Relaxed crystal structures

Sc3InSe4 (P4/mmm), relaxed in r2SCAN+rVV10:
{"group": "P4/mmm", "cell": {"a": 3.563, "c": 16.048}, "sites": [["Sc", "1a", 0, 0, 0], ["Sc", "2h", 0.5, 0.5, 0.2547], ["In", "1b", 0, 0, 0.5], ["Se", "2g", 0, 0, 0.3039], ["Se", "2h", 0.5, 0.5, 0.0954]]}

Sc3InSe4 (R-3m), relaxed in r2SCAN+rVV10:
{"group": "R-3m", "cell": {"a": 3.86, "c": 41.932}, "sites": [["In", "3a", 0, 0, 0], ["Sc", "3b", 0, 0, 0.5], ["Sc", "6c", 0, 0, 0.2419], ["Se", "6c", 0, 0, 0.3886], ["Se", "6c", 0, 0, 0.1292]]}

Sc3Se4 (Cmmm), no spin, relaxed in r2SCAN+rVV10:
{"group": "Cmmm", "cell": {"a": 10.659, "b": 7.695, "c": 3.829}, "sites": [["Sc", "2b", 0.5, 0, 0], ["Sc", "4f", 0.25, 0.25, 0.5], ["Se", "4g", 0.2442, 0, 0], ["Se", "4j", 0, 0.2522, 0.5]]}

Sc3InSe4 (Pmm2), relaxed in r2SCAN+rVV10:
{"group": "Pmm2", "cell": {"a": 7.673, "b": 3.818, "c": 63.649}, "sites": [["Sc", "1c", 0.5, 0, 0], ["Se", "2f", 0.2546, 0.5, -0.0006], ["Sc", "2f", 0.2498, 0.5, 0.0412], ["Se", "1a", 0, 0, 0.0405], ["Se", "1c", 0.5, 0, 0.0425], ["Sc", "1a", 0, 0, 0.0834], ["Se", "2f", 0.2482, 0.5, 0.0834], ["Sc", "2f", 0.2499, 0.5, 0.1253], ["Se", "1a", 0, 0, 0.1262], ["Se", "1c", 0.5, 0, 0.1245], ["Sc", "1c", 0.5, 0, 0.1672], ["Se", "2f", 0.2515, 0.5, 0.1673], ["Sc", "2f", 0.2499, 0.5, 0.2092], ["Se", "1a", 0, 0, 0.2084], ["Se", "1c", 0.5, 0, 0.21], ["Sc", "1a", 0, 0, 0.2512], ["Se", "2f", 0.2486, 0.5, 0.2511], ["Sc", "2f", 0.2501, 0.5, 0.2931], ["Se", "1a", 0, 0, 0.2939], ["Se", "1c", 0.5, 0, 0.2922], ["Sc", "1c", 0.5, 0, 0.335], ["Se", "2f", 0.2513, 0.5, 0.335], ["Sc", "2f", 0.2502, 0.5, 0.3769], ["Se", "1a", 0, 0, 0.3761], ["Se", "1c", 0.5, 0, 0.3778], ["Sc", "1a", 0, 0, 0.4188], ["Se", "2f", 0.2485, 0.5, 0.4189], ["Sc", "2f", 0.2502, 0.5, 0.4608], ["Se", "1a", 0, 0, 0.4616], ["Se", "1c", 0.5, 0, 0.46], ["Sc", "1c", 0.5, 0, 0.5028], ["Se", "2f", 0.2513, 0.5, 0.5027], ["Sc", "2f", 0.2502, 0.5, 0.5446], ["Se", "1a", 0, 0, 0.5438], ["Se", "1c", 0.5, 0, 0.5456], ["Sc", "1a", 0, 0, 0.5865], ["Se", "2f", 0.2485, 0.5, 0.5866], ["Sc", "2f", 0.2502, 0.5, 0.6286], ["Se", "1a", 0, 0, 0.6293], ["Se", "1c", 0.5, 0, 0.6278], ["Sc", "1c", 0.5, 0, 0.6707], ["Se", "2f", 0.2514, 0.5, 0.6704], ["Sc", "2f", 0.2482, 0.5, 0.7125], ["Se", "1a", 0, 0, 0.7117], ["Se", "1c", 0.5, 0, 0.7133], ["Sc", "1a", 0, 0, 0.7545], ["Se", "2f", 0.2522, 0.5, 0.7544], ["Sc", "2f", 0.2523, 0.5, 0.7944], ["Se", "1a", 0, 0, 0.7984], ["Se", "1c", 0.5, 0, 0.8017], ["In", "1a", 0, 0, 0.8527], ["In", "1c", 0.5, 0, 0.8528], ["In", "2f", 0.2515, 0.5, 0.879], ["In", "1c", 0.5, 0, 0.9051], ["In", "1a", 0, 0, 0.9048], ["In", "2f", 0.2124, 0.5, 0.9347], ["In", "1c", 0.5, 0, 0.952], ["In", "1a", 0, 0, 0.9728]]}

Sc3InSe4 (P2/m), relaxed in r2SCAN+rVV10:
{"group": "P2/m", "cell": {"a": 6.612, "b": 3.832, "c": 72.48, "beta": 90.85}, "sites": [["Sc", "1a", 0, 0, 0], ["Sc", "1e", 0.5, 0.5, 0], ["Se", "2m", 0.3387, 0, 0.0219], ["Se", "2n", 0.8337, 0.5, 0.0213], ["Sc", "2n", 0.1631, 0.5, 0.043], ["Se", "2m", -0.0114, 0, 0.064], ["Se", "2n", 0.4934, 0.5, 0.0647], ["Sc", "2m", 0.3274, 0, 0.0859], ["Sc", "2n", 0.8274, 0.5, 0.0859], ["Se", "2m", 0.6661, 0, 0.1079], ["Se", "2n", 0.161, 0.5, 0.1072], ["Sc", "2n", 0.4906, 0.5, 0.1288], ["Se", "2m", 0.3202, 0, 0.15], ["Se", "2n", 0.8236, 0.5, 0.1504], ["Sc", "2m", 0.6628, 0, 0.1712], ["Sc", "2n", 0.1565, 0.5, 0.1715], ["Se", "2m", -0.0046, 0, 0.1936], ["Se", "2n", 0.4956, 0.5, 0.1936], ["Sc", "2m", 0.328, 0, 0.2161], ["Sc", "2n", 0.8347, 0.5, 0.2158], ["Se", "2m", 0.6702, 0, 0.2372], ["Se", "2n", 0.1676, 0.5, 0.2369], ["Sc", "2n", 0.5004, 0.5, 0.2587], ["Se", "2m", 0.3242, 0, 0.2794], ["Se", "2n", 0.8299, 0.5, 0.28], ["Sc", "2m", 0.663, 0, 0.3014], ["Sc", "2n", 0.1631, 0.5, 0.3015], ["Se", "2m", 0.0023, 0, 0.3233], ["Se", "2n", 0.4973, 0.5, 0.3227], ["Sc", "2n", 0.8279, 0.5, 0.3443], ["Se", "2m", 0.6565, 0, 0.3656], ["Se", "2n", 0.1534, 0.5, 0.3663], ["Sc", "2m", -0.0045, 0, 0.3881], ["Sc", "2n", 0.4885, 0.5, 0.3878], ["Se", "2m", 0.3328, 0, 0.4084], ["Se", "2n", 0.8228, 0.5, 0.409], ["In", "2m", 0.7836, 0, 0.4416], ["In", "2m", 0.252, 0, 0.4471], ["In", "2n", 0.5253, 0.5, 0.4697], ["In", "2n", 0.9964, 0.5, 0.4749], ["In", "2m", 0.2682, 0, 0.4988]]}

Sc3InSe4 (Cmmm), relaxed in r2SCAN+rVV10:
{"group": "Cmmm", "cell": {"a": 11.284, "b": 8.194, "c": 3.862}, "sites": [["In", "2a", 0, 0, 0], ["Sc", "2b", 0.5, 0, 0], ["Sc", "4f", 0.25, 0.25, 0.5], ["Se", "4g", 0.2585, 0, 0], ["Se", "4j", 0, 0.2714, 0.5]]}

Sc3InSe4 (Pm), relaxed in r2SCAN+rVV10:
{"group": "Pm", "cell": {"a": 6.586, "b": 3.815, "c": 73.715, "beta": 91.01}, "sites": [["Se", "1a", 0.329, 0, 0.0213], ["Se", "1b", 0.839, 0.5, 0.0204], ["Sc", "1a", 0.6672, 0, 0.0411], ["Sc", "1b", 0.172, 0.5, 0.0414], ["Se", "1a", 1.0073, 0, 0.0634], ["Se", "1b", 0.509, 0.5, 0.0626], ["Sc", "1b", 0.8347, 0.5, 0.0843], ["Se", "1a", 0.6605, 0, 0.105], ["Se", "1b", 0.1664, 0.5, 0.1057], ["Sc", "1a", 1.001, 0, 0.1267], ["Sc", "1b", 0.5012, 0.5, 0.1266], ["Se", "1a", 0.3404, 0, 0.1484], ["Se", "1b", 0.8343, 0.5, 0.1477], ["Sc", "1b", 0.1646, 0.5, 0.169], ["Se", "1a", 0.9897, 0, 0.1898], ["Se", "1b", 0.4953, 0.5, 0.1905], ["Sc", "1a", 0.3292, 0, 0.2115], ["Sc", "1b", 0.829, 0.5, 0.2115], ["Se", "1a", 0.6689, 0, 0.2331], ["Se", "1b", 0.1633, 0.5, 0.2325], ["Sc", "1b", 0.4941, 0.5, 0.2539], ["Se", "1a", 0.3192, 0, 0.2746], ["Se", "1b", 0.8247, 0.5, 0.2753], ["Sc", "1a", 0.6589, 0, 0.2963], ["Sc", "1b", 0.159, 0.5, 0.2963], ["Se", "1a", 0.9985, 0, 0.3179], ["Se", "1b", 0.4928, 0.5, 0.3173], ["Sc", "1b", 0.8236, 0.5, 0.3387], ["Se", "1a", 0.6486, 0, 0.3594], ["Se", "1b", 0.1544, 0.5, 0.36], ["Sc", "1a", 0.9883, 0, 0.381], ["Sc", "1b", 0.4882, 0.5, 0.3811], ["Se", "1a", 0.328, 0, 0.4027], ["Se", "1b", 0.8224, 0.5, 0.402], ["Sc", "1b", 0.1534, 0.5, 0.4234], ["Se", "1a", 0.9782, 0, 0.4442], ["Se", "1b", 0.4838, 0.5, 0.4448], ["Sc", "1a", 0.3178, 0, 0.4658], ["Sc", "1b", 0.8177, 0.5, 0.4659], ["Se", "1a", 0.6575, 0, 0.4875], ["Se", "1b", 0.1518, 0.5, 0.4868], ["Sc", "1b", 0.4825, 0.5, 0.5082], ["Se", "1a", 0.3076, 0, 0.529], ["Se", "1b", 0.8134, 0.5, 0.5296], ["Sc", "1a", 0.6473, 0, 0.5506], ["Sc", "1b", 0.1474, 0.5, 0.5506], ["Se", "1a", 0.987, 0, 0.5723], ["Se", "1b", 0.4814, 0.5, 0.5716], ["Sc", "1b", 0.8121, 0.5, 0.593], ["Se", "1a", 0.6372, 0, 0.6138], ["Se", "1b", 0.1427, 0.5, 0.6144], ["Sc", "1a", 0.977, 0, 0.6354], ["Sc", "1b", 0.4771, 0.5, 0.6354], ["Se", "1a", 0.3167, 0, 0.6571], ["Se", "1b", 0.8107, 0.5, 0.6564], ["Sc", "1b", 0.1411, 0.5, 0.6778], ["Se", "1a", 0.9663, 0, 0.6985], ["Se", "1b", 0.4723, 0.5, 0.6992], ["Sc", "1a", 0.3062, 0, 0.7202], ["Sc", "1b", 0.8065, 0.5, 0.7201], ["Se", "1a", 0.6454, 0, 0.7419], ["Se", "1b", 0.1404, 0.5, 0.7412], ["Sc", "1b", 0.4706, 0.5, 0.7628], ["Se", "1a", 0.2958, 0, 0.7833], ["Se", "1b", 0.7999, 0.5, 0.7841], ["Sc", "1a", 0.6351, 0, 0.8051], ["Sc", "1b", 0.1352, 0.5, 0.805], ["Se", "1a", 0.9758, 0, 0.8264], ["Se", "1b", 0.4686, 0.5, 0.8263], ["Sc", "1b", 0.8093, 0.5, 0.8471], ["In", "1a", 0.501, 0, 0.8656], ["In", "1a", 1.0752, 0, 0.874], ["In", "1b", 0.3349, 0.5, 0.9036], ["In", "1b", 0.7641, 0.5, 0.8908], ["In", "1a", 0.3675, 0, 0.9399], ["In", "1a", 0.9809, 0, 0.9174], ["In", "1b", 0.1182, 0.5, 0.9653], ["In", "1b", 0.735, 0.5, 0.9415], ["In", "1a", 0.8512, 0, 0.9876], ["In", "1a", 0.4119, 0, 0.9839]]}

Sc3InSe4 (Pm), relaxed in r2SCAN+rVV10:
{"group": "Pm", "cell": {"a": 6.603, "b": 3.802, "c": 15.528, "beta": 98.9}, "sites": [["Se", "1a", 0.333, 0, 0], ["Se", "1b", 0.8423, 0.5, 0.0011], ["Sc", "1a", 0.7024, 0, 0.0955], ["Sc", "1b", 0.2087, 0.5, 0.0977], ["Se", "1a", 0.0748, 0, 0.2045], ["Se", "1b", 0.5754, 0.5, 0.2], ["Sc", "1b", 0.9332, 0.5, 0.3049], ["Se", "1a", 0.7921, 0, 0.4039], ["Se", "1b", 0.2976, 0.5, 0.4075], ["Sc", "1a", 0.1653, 0, 0.5081], ["Sc", "1b", 0.6647, 0.5, 0.5071], ["Se", "1a", 0.5408, 0, 0.6127], ["Se", "1b", 0.0305, 0.5, 0.6101], ["Sc", "1b", 0.3951, 0.5, 0.7071], ["In", "1a", 0.1869, 0, 0.8218], ["In", "1b", 0.8202, 0.5, 0.8203]]}

Sc3InSe4 (C2/m), relaxed in r2SCAN+rVV10:
{"group": "C2/m", "cell": {"a": 26.683, "b": 3.789, "c": 7.779, "beta": 95.7}, "sites": [["In", "4i", 0.2825, 0, 0.1139], ["Sc", "4i", 0.8039, 0, 0.4285], ["Sc", "4i", 0.3987, 0, 0.7276], ["Sc", "2a", 0, 0, 0], ["Sc", "2c", 0, 0, 0.5], ["Se", "4i", 0.2962, 0, 0.6648], ["Se", "4i", 0.8992, 0, 0.9627], ["Se", "4i", 0.9006, 0, 0.4692], ["Se", "4i", 0.4986, 0, 0.2506]]}

Sc3InSe4 (C2/m), relaxed in r2SCAN+rVV10:
{"group": "C2/m", "cell": {"a": 12.66, "b": 3.816, "c": 31.367, "beta": 101.4}, "sites": [["Sc", "4i", -0.003, 0, 0.2366], ["Sc", "4i", 0.1014, 0, 0.606], ["Sc", "4i", 0.1997, 0, 0.4483], ["Sc", "4i", 0.3053, 0, 0.8184], ["Sc", "4i", 0.3916, 0, 0.1285], ["Sc", "4i", 0.4028, 0, 0.6604], ["In", "4i", 0.1671, 0, 0.0162], ["In", "4i", 0.4925, 0, 0.0478], ["Se", "4i", 0.0445, 0, 0.1551], ["Se", "4i", 0.052, 0, 0.6847], ["Se", "4i", 0.1512, 0, 0.5272], ["Se", "4i", 0.2486, 0, 0.3671], ["Se", "4i", 0.2532, 0, 0.8974], ["Se", "4i", 0.3448, 0, 0.2094], ["Se", "4i", 0.3542, 0, 0.7391], ["Se", "4i", 0.4517, 0, 0.579]]}

Sc3InSe4 (C2/m), no spin, relaxed in r2SCAN+rVV10:
{"group": "C2/m", "cell": {"a": 12.72, "b": 3.823, "c": 76.184, "beta": 88.61}, "sites": [["Se", "4i", 0.1367, 0, 0.011], ["Se", "4i", 0.4083, 0, 0.0318], ["Se", "4i", 0.6782, 0, 0.0536], ["Se", "4i", 0.9498, 0, 0.0744], ["Sc", "4i", 0.7718, 0, 0.0208], ["Sc", "4i", 0.0433, 0, 0.0427], ["Sc", "4i", 0.3146, 0, 0.0645], ["Se", "4i", 0.2234, 0, 0.0963], ["Se", "4i", 0.495, 0, 0.1171], ["Se", "4i", 0.7648, 0, 0.1389], ["Se", "4i", 0.0365, 0, 0.1597], ["Sc", "4i", 0.8585, 0, 0.1062], ["Sc", "4i", 0.1298, 0, 0.1281], ["Sc", "4i", 0.4013, 0, 0.1499], ["Se", "4i", 0.3097, 0, 0.1817], ["Se", "4i", 0.5813, 0, 0.2025], ["Se", "4i", 0.8512, 0, 0.2243], ["Se", "4i", 0.1227, 0, 0.2451], ["Sc", "4i", 0.9448, 0, 0.1915], ["Sc", "4i", 0.2164, 0, 0.2133], ["Sc", "4i", 0.4876, 0, 0.2352], ["Se", "4i", 0.3966, 0, 0.2671], ["Se", "4i", 0.6681, 0, 0.2879], ["Se", "4i", 0.938, 0, 0.3097], ["Se", "4i", 0.2097, 0, 0.3304], ["Sc", "4i", 0.0317, 0, 0.2769], ["Sc", "4i", 0.3029, 0, 0.2988], ["Sc", "4i", 0.5743, 0, 0.3207], ["Se", "4i", 0.4839, 0, 0.3526], ["Se", "4i", 0.7571, 0, 0.3727], ["Se", "4i", 0.0267, 0, 0.3953], ["Se", "4i", 0.2943, 0, 0.4159], ["Sc", "4i", 0.1186, 0, 0.3622], ["Sc", "4i", 0.3903, 0, 0.3845], ["Sc", "4i", 0.6686, 0, 0.4053], ["In", "4i", 0.5497, 0, 0.4409], ["In", "4i", 0.8728, 0, 0.4538], ["In", "4i", 0.1942, 0, 0.4652], ["In", "4i", 0.5155, 0, 0.4804], ["In", "4i", 0.8414, 0, 0.4946]]}
